Relaxed crystal structures

Pt2CuSn4 (R-3m), relaxed in r2SCAN:
{"group": "R-3m", "cell": {"a": 4.339, "c": 26.901}, "sites": [["Pt", "6c", 0, 0, 0.0958], ["Cu", "3a", 0, 0, 0], ["Sn", "6c", 0, 0, 0.2014], ["Sn", "6c", 0, 0, 0.3802]]}

PtSn4Te2 (P-3m1), relaxed in r2SCAN:
{"group": "P-3m1", "cell": {"a": 4.561, "c": 10.98}, "sites": [["Pt", "1a", 0, 0, 0], ["Sn", "2d", "1/3", "2/3", 0.0862], ["Sn", "2c", 0, 0, 0.2547], ["Te", "2d", "2/3", "1/3", 0.3889]]}

RuSn4Te2 (P-3m1), relaxed in r2SCAN:
{"group": "P-3m1", "cell": {"a": 4.561, "c": 11.2}, "sites": [["Ru", "1a", 0, 0, 0], ["Sn", "2d", "1/3", "2/3", 0.0708], ["Sn", "2c", 0, 0, 0.2408], ["Te", "2d", "2/3", "1/3", 0.3642]]}

NiSn4Te2 (P-3m1), relaxed in r2SCAN:
{"group": "P-3m1", "cell": {"a": 4.37, "c": 11.603}, "sites": [["Ni", "1a", 0, 0, 0], ["Sn", "2d", "1/3", "2/3", 0.076], ["Sn", "2c", 0, 0, 0.2404], ["Te", "2d", "2/3", "1/3", 0.3776]]}

RuSn4Te2 (P-3m1), relaxed in PBEsol:
{"group": "P-3m1", "cell": {"a": 4.541, "c": 10.396}, "sites": [["Ru", "1a", 0, 0, 0], ["Sn", "2d", "1/3", "2/3", 0.079], ["Sn", "2c", 0, 0, 0.2579], ["Te", "2d", "2/3", "1/3", 0.3936]]}

Ni2Sn4Te (R-3m), relaxed in r2SCAN:
{"group": "R-3m", "cell": {"a": 4.277, "c": 60.737}, "sites": [["Ni", "6c", 0, 0, 0.3632], ["Ni", "6c", 0, 0, 0.4039], ["Sn", "6c", 0, 0, 0.6813], ["Sn", "6c", 0, 0, 0.05], ["Sn", "6c", 0, 0, 0.7494], ["Sn", "6c", 0, 0, 0.4475], ["Te", "6c", 0, 0, 0.1406]]}

Ni2Sn4Te (P-3m1), relaxed in r2SCAN:
{"group": "P-3m1", "cell": {"a": 4.068, "c": 22.843}, "sites": [["Ni", "2d", "1/3", "2/3", 0.0835], ["Ni", "2d", "1/3", "2/3", 0.1929], ["Sn", "2d", "2/3", "1/3", 0.0403], ["Sn", "2c", 0, 0, 0.1419], ["Sn", "2d", "2/3", "1/3", 0.2446], ["Sn", "2c", 0, 0, 0.3481], ["Te", "2d", "1/3", "2/3", 0.4237]]}

YSn4Te2 (P-3m1), relaxed in r2SCAN:
{"group": "P-3m1", "cell": {"a": 4.612, "c": 27.892}, "sites": [["Sn", "2c", 0, 0, 0.0509], ["Sn", "2d", "1/3", "2/3", 0.0855], ["Sn", "2d", "1/3", "2/3", 0.1873], ["Sn", "2d", "2/3", "1/3", 0.2206], ["Te", "2d", "2/3", "1/3", 0.32], ["Y", "2c", 0, 0, 0.3837], ["Te", "2d", "1/3", "2/3", 0.4353]]}

LaSn4Te2 (P-3m1), relaxed in r2SCAN:
{"group": "P-3m1", "cell": {"a": 4.704, "c": 28.263}, "sites": [["Sn", "2c", 0, 0, 0.0503], ["Sn", "2d", "1/3", "2/3", 0.083], ["Sn", "2d", "1/3", "2/3", 0.1837], ["Sn", "2d", "2/3", "1/3", 0.215], ["Te", "2d", "2/3", "1/3", 0.3128], ["La", "2c", 0, 0, 0.3814], ["Te", "2d", "1/3", "2/3", 0.4361]]}

YSn4Te2 (P-3m1), relaxed in PBEsol:
{"group": "P-3m1", "cell": {"a": 4.576, "c": 27.404}, "sites": [["Sn", "2c", 0, 0, 0.0515], ["Sn", "2d", "1/3", "2/3", 0.0869], ["Sn", "2d", "1/3", "2/3", 0.19], ["Sn", "2d", "2/3", "1/3", 0.2242], ["Te", "2d", "2/3", "1/3", 0.3253], ["Y", "2c", 0, 0, 0.3879], ["Te", "2d", "1/3", "2/3", 0.4402]]}

InSn4Te2 (R-3m), relaxed in r2SCAN:
{"group": "R-3m", "cell": {"a": 4.531, "c": 83.799}, "sites": [["Sn", "6c", 0, 0, 0.3393], ["Sn", "6c", 0, 0, 0.3733], ["Sn", "6c", 0, 0, 0.7186], ["In", "6c", 0, 0, 0.7521], ["Te", "6c", 0, 0, 0.1006], ["Sn", "6c", 0, 0, 0.464], ["Te", "6c", 0, 0, 0.8148]]}

In2Sn4Te (P-3m1), relaxed in r2SCAN:
{"group": "P-3m1", "cell": {"a": 4.547, "c": 27.906}, "sites": [["Sn", "2d", "1/3", "2/3", 0.0183], ["Sn", "2d", "1/3", "2/3", 0.1203], ["Sn", "2d", "2/3", "1/3", 0.1574], ["Sn", "2d", "2/3", "1/3", 0.2582], ["In", "2c", 0, 0, 0.297], ["In", "2c", 0, 0, 0.398], ["Te", "2d", "1/3", "2/3", 0.4436]]}

InSn4Te2 (R3m), relaxed in r2SCAN:
{"group": "R3m", "cell": {"a": 4.532, "c": 83.804}, "sites": [["Te", "3a", 0, 0, 0.898], ["In", "3a", 0, 0, 0.2461], ["Sn", "3a", 0, 0, 0.2798], ["Sn", "3a", 0, 0, 0.625], ["Sn", "3a", 0, 0, 0.659], ["Sn", "3a", 0, 0, 0.3376], ["Sn", "3a", 0, 0, 0.3716], ["Sn", "3a", 0, 0, 0.7169], ["In", "3a", 0, 0, 0.7504], ["Te", "3a", 0, 0, 0.0992], ["Sn", "3a", 0, 0, 0.4623], ["Te", "3a", 0, 0, 0.8134], ["Sn", "3a", 0, 0, 0.1757], ["Te", "3a", 0, 0, 0.5266]]}

InSn4Te2 (R-3m), no spin, relaxed in r2SCAN:
{"group": "R-3m", "cell": {"a": 4.53, "c": 168.09}, "sites": [["Te", "6c", 0, 0, 0.3435], ["In", "6c", 0, 0, 0.0177], ["Sn", "6c", 0, 0, 0.0344], ["Sn", "6c", 0, 0, 0.707], ["Sn", "6c", 0, 0, 0.7239], ["Sn", "6c", 0, 0, 0.0632], ["Sn", "6c", 0, 0, 0.0802], ["Sn", "6c", 0, 0, 0.7528], ["In", "6c", 0, 0, 0.7696], ["Te", "6c", 0, 0, 0.4438], ["Sn", "6c", 0, 0, 0.1254], ["Te", "6c", 0, 0, 0.8009], ["Sn", "6c", 0, 0, 0.4821], ["Te", "6c", 0, 0, 0.1575]]}

Sn4SbTe2 (R-3m), relaxed in r2SCAN:
{"group": "R-3m", "cell": {"a": 4.459, "c": 83.725}, "sites": [["Sn", "6c", 0, 0, 0.6729], ["Sn", "6c", 0, 0, 0.7069], ["Sb", "6c", 0, 0, 0.3889], ["Sn", "6c", 0, 0, 0.0826], ["Te", "6c", 0, 0, 0.7674], ["Sn", "6c", 0, 0, 0.4632], ["Te", "6c", 0, 0, 0.1478]]}

Sn4SbTe2 (R-3m), no spin, relaxed in r2SCAN:
{"group": "R-3m", "cell": {"a": 4.439, "c": 163.441}, "sites": [["Sn", "6c", 0, 0, 0.0087], ["Sn", "6c", 0, 0, 0.6818], ["Sn", "6c", 0, 0, 0.6992], ["Sb", "6c", 0, 0, 0.3739], ["Sn", "6c", 0, 0, 0.0547], ["Sb", "6c", 0, 0, 0.7302], ["Sn", "6c", 0, 0, 0.4096], ["Te", "6c", 0, 0, 0.0864], ["Sn", "6c", 0, 0, 0.7666], ["Te", "6c", 0, 0, 0.4433], ["Sn", "6c", 0, 0, 0.1237], ["Te", "6c", 0, 0, 0.8002], ["Sn", "6c", 0, 0, 0.4812], ["Te", "6c", 0, 0, 0.1573]]}

Sn4SbTe2 (R-3m), no spin, relaxed in r2SCAN:
{"group": "R-3m", "cell": {"a": 4.442, "c": 165.299}, "sites": [["Sn", "6c", 0, 0, 0.0086], ["Sn", "6c", 0, 0, 0.6816], ["Sn", "6c", 0, 0, 0.6989], ["Sb", "6c", 0, 0, 0.3734], ["Sn", "6c", 0, 0, 0.0538], ["Te", "6c", 0, 0, 0.7298], ["Sn", "6c", 0, 0, 0.4108], ["Te", "6c", 0, 0, 0.0869], ["Sn", "6c", 0, 0, 0.7681], ["Te", "6c", 0, 0, 0.4441], ["Sn", "6c", 0, 0, 0.126], ["Sb", "6c", 0, 0, 0.801], ["Sn", "6c", 0, 0, 0.4813], ["Te", "6c", 0, 0, 0.1574]]}

Sn4SbTe2 (R-3m), relaxed in r2SCAN:
{"group": "R-3m", "cell": {"a": 4.439, "c": 163.444}, "sites": [["Sn", "6c", 0, 0, 0.0087], ["Sn", "6c", 0, 0, 0.6818], ["Sn", "6c", 0, 0, 0.6992], ["Sb", "6c", 0, 0, 0.3739], ["Sn", "6c", 0, 0, 0.0547], ["Sb", "6c", 0, 0, 0.7301], ["Sn", "6c", 0, 0, 0.4096], ["Te", "6c", 0, 0, 0.0864], ["Sn", "6c", 0, 0, 0.7666], ["Te", "6c", 0, 0, 0.4433], ["Sn", "6c", 0, 0, 0.1237], ["Te", "6c", 0, 0, 0.8002], ["Sn", "6c", 0, 0, 0.4812], ["Te", "6c", 0, 0, 0.1573]]}

Sn4SbTe2 (R-3m), relaxed in PBEsol:
{"group": "R-3m", "cell": {"a": 4.411, "c": 157.361}, "sites": [["Sn", "6c", 0, 0, 0.0089], ["Sn", "6c", 0, 0, 0.6825], ["Sn", "6c", 0, 0, 0.7004], ["Sb", "6c", 0, 0, 0.3756], ["Sn", "6c", 0, 0, 0.0558], ["Sb", "6c", 0, 0, 0.7318], ["Sn", "6c", 0, 0, 0.4107], ["Te", "6c", 0, 0, 0.0882], ["Sn", "6c", 0, 0, 0.7675], ["Te", "6c", 0, 0, 0.4449], ["Sn", "6c", 0, 0, 0.1245], ["Te", "6c", 0, 0, 0.8016], ["Sn", "6c", 0, 0, 0.4819], ["Te", "6c", 0, 0, 0.1584]]}

Sn4SbTe2 (R-3m), relaxed in r2SCAN:
{"group": "R-3m", "cell": {"a": 4.487, "c": 195.054}, "sites": [["Sn", "6c", 0, 0, 0.0073], ["Sn", "6c", 0, 0, 0.3459], ["Sn", "6c", 0, 0, 0.3604], ["Sb", "6c", 0, 0, 0.7004], ["Sn", "6c", 0, 0, 0.0453], ["Sb", "6c", 0, 0, 0.3861], ["Sn", "6c", 0, 0, 0.7294], ["Te", "6c", 0, 0, 0.0716], ["Sn", "6c", 0, 0, 0.4151], ["Te", "6c", 0, 0, 0.7573], ["Sn", "6c", 0, 0, 0.1008], ["Te", "6c", 0, 0, 0.4429], ["Sn", "6c", 0, 0, 0.7866], ["Te", "6c", 0, 0, 0.1286], ["Sn", "6c", 0, 0, 0.4725], ["Te", "6c", 0, 0, 0.8143], ["Sn", "6c", 0, 0, 0.1583], ["Sb", "3b", 0, 0, 0.5]]}

Sn4SbTe2 (R3m), relaxed in r2SCAN:
{"group": "R3m", "cell": {"a": 4.476, "c": 82.523}, "sites": [["Sb", "3a", 0, 0, 0.6108], ["Sn", "3a", 0, 0, 0.2927], ["Sn", "3a", 0, 0, 0.3273], ["Sn", "3a", 0, 0, 0.6731], ["Sn", "3a", 0, 0, 0.7075], ["Sb", "3a", 0, 0, 0.3899], ["Sn", "3a", 0, 0, 0.0834], ["Te", "3a", 0, 0, 0.7687], ["Sn", "3a", 0, 0, 0.4636], ["Te", "3a", 0, 0, 0.1491], ["Sn", "3a", 0, 0, 0.8444], ["Te", "3a", 0, 0, 0.5297], ["Sn", "3a", 0, 0, 0.2255], ["Te", "3a", 0, 0, 0.9106]]}

Sn4SbTe2 (R3m), relaxed in r2SCAN:
{"group": "R3m", "cell": {"a": 4.487, "c": 118.466}, "sites": [["Sb", "3a", 0, 0, 0.294], ["Sn", "3a", 0, 0, 0.6386], ["Sn", "3a", 0, 0, 0.6631], ["Sn", "3a", 0, 0, 0.3386], ["Sn", "3a", 0, 0, 0.3631], ["Sb", "3a", 0, 0, 0.7078], ["Sn", "3a", 0, 0, 0.0589], ["Te", "3a", 0, 0, 0.406], ["Sn", "3a", 0, 0, 0.7572], ["Te", "3a", 0, 0, 0.1044], ["Sn", "3a", 0, 0, 0.4557], ["Te", "3a", 0, 0, 0.8029], ["Sn", "3a", 0, 0, 0.1541], ["Te", "3a", 0, 0, 0.5014], ["Sn", "3a", 0, 0, 0.8525], ["Te", "3a", 0, 0, 0.1998], ["Sn", "3a", 0, 0, 0.5508], ["Te", "3a", 0, 0, 0.8981], ["Sn", "3a", 0, 0, 0.249], ["Sb", "3a", 0, 0, 0.5962], ["Sn", "3a", 0, 0, 0.9431]]}
